Relaxed structures: MgSe0.1875Te0.8125/MgTe on Hg0.625Zn0.375Te(001)

Each layer is strained to the substrate's lattice, and an alloy is one quasirandom cell.

Bulk MgSe0.1875Te0.8125, strained in its (001) plane (16 Mg, 3 Se and 13 Te atoms), relaxed in r2SCAN+rVV10:
32
Lattice="9.0071 0 0 0 9.0071 0 0 0 12.6496" pbc="T T T"
Mg 0.023 4.505 0.775
Mg 4.477 4.503 0.776
Mg 4.388 0.025 0.922
Mg 0.136 9.005 0.892
Se 2.239 0.015 2.416
Te 6.781 0.029 2.383
Te 2.239 4.463 2.429
Te 6.765 4.478 2.408
Mg 2.242 6.858 3.862
Mg 2.132 2.117 3.968
Mg 6.777 6.781 3.981
Mg 6.878 2.225 4.08
Se 0.042 2.199 5.535
Te 4.465 2.203 5.51
Te 4.466 6.792 5.534
Te 0.049 6.79 5.561
Mg 0.025 4.371 6.983
Mg 0.132 0.114 7.112
Mg 4.479 4.482 7.085
Mg 4.383 0.01 7.205
Te 6.783 0.013 8.635
Se 2.229 0.039 8.663
Te 2.22 4.497 8.681
Te 6.782 4.489 8.66
Mg 2.225 6.895 10.139
Mg 2.242 2.152 10.189
Mg 6.754 2.226 10.293
Mg 6.756 6.781 10.281
Te 0.034 2.21 11.865
Te 4.461 2.214 11.858
Te 0.037 6.797 11.856
Te 4.446 6.813 11.855

Bulk MgTe, strained in its (001) plane (MgTe), relaxed in r2SCAN+rVV10:
{"group": "I-4m2", "cell": {"a": 4.504, "c": 6.551}, "sites": [["Mg", "2a", 0, 0, 0], ["Te", "2d", 0, 0.5, 0.75]]}

A superlattice of the two layers (48 Mg, 5 Se and 43 Te atoms), relaxed in r2SCAN:
96
Lattice="9.0071 0 0 0 9.0071 0 0 0 38.6288" pbc="T T T"
Mg 4.511 4.477 0.817
Mg 8.999 4.499 0.769
Mg 0.121 0.004 0.856
Mg 4.383 0.031 0.907
Se 2.228 0.032 2.388
Te 6.779 0.031 2.375
Te 2.229 4.473 2.407
Te 6.778 4.467 2.446
Mg 2.239 6.875 3.839
Mg 2.133 2.134 3.952
Mg 6.766 6.787 3.986
Mg 6.882 2.209 4.1
Se 0.052 2.202 5.54
Te 4.46 2.205 5.514
Te 0.05 6.797 5.549
Te 4.455 6.801 5.525
Mg 0.03 4.384 6.98
Mg 0.118 0.111 7.113
Mg 4.486 4.496 7.079
Mg 4.382 0.008 7.21
Te 6.778 0.014 8.646
Se 2.226 0.018 8.661
Te 2.228 4.489 8.68
Te 6.786 4.489 8.658
Mg 2.252 2.132 10.176
Mg 2.237 6.879 10.152
Mg 6.755 2.233 10.304
Mg 6.763 6.773 10.283
Te 0.045 2.203 11.866
Te 4.459 2.205 11.869
Te 0.043 6.803 11.864
Te 4.456 6.805 11.868
Mg 0.033 4.503 13.42
Mg 4.47 4.495 13.443
Mg 0.119 -0.001 13.565
Mg 4.379 0.016 13.59
Te 6.77 4.474 15.035
Se 2.232 0.026 15.091
Te 6.769 0.025 15.065
Te 2.237 4.48 15.097
Mg 2.241 6.874 16.545
Mg 2.14 2.137 16.642
Mg 6.762 6.748 16.632
Mg 6.874 2.252 16.73
Se 0.027 2.231 18.194
Te 4.482 2.232 18.186
Te 0.025 6.772 18.223
Te 4.477 6.772 18.207
Mg 0.001 0.123 19.732
Mg 0.03 4.377 19.693
Mg 4.505 0.009 19.846
Mg 4.48 4.492 19.807
Te 2.22 0.02 21.425
Te 6.789 0.02 21.421
Te 2.221 4.48 21.419
Te 6.79 4.481 21.369
Mg 6.783 6.739 23.017
Mg 2.227 6.753 23.036
Mg 2.249 2.252 23.082
Mg 6.76 2.266 23.062
Te 4.51 6.752 24.649
Te 4.51 2.254 24.702
Te 9.002 2.254 24.715
Te 9.003 6.751 24.7
Mg 0 4.507 26.347
Mg 4.505 4.518 26.324
Mg 4.506 8.991 26.32
Mg 9.006 9.002 26.342
Te 2.259 4.506 27.976
Te 6.75 4.506 27.976
Te 2.258 9.003 27.975
Te 6.75 9.003 27.975
Mg 2.253 2.253 29.617
Mg 6.755 2.251 29.614
Mg 2.253 6.753 29.621
Mg 6.756 6.755 29.618
Te 4.507 2.256 31.259
Te 9.005 2.256 31.261
Te 4.507 6.75 31.259
Te 9.005 6.75 31.26
Mg 4.518 4.504 32.908
Mg 8.993 4.506 32.914
Mg 0 9.005 32.896
Mg 4.505 9.006 32.89
Te 2.256 4.51 34.532
Te 2.256 9 34.529
Te 6.752 9 34.533
Te 6.752 4.51 34.581
Mg 6.752 2.227 36.192
Mg 2.257 2.253 36.156
Mg 2.269 6.753 36.181
Mg 6.739 6.78 36.216
Te 0.017 2.226 37.801
Te 4.487 2.227 37.818
Te 0.017 6.78 37.815
Te 4.487 6.781 37.872
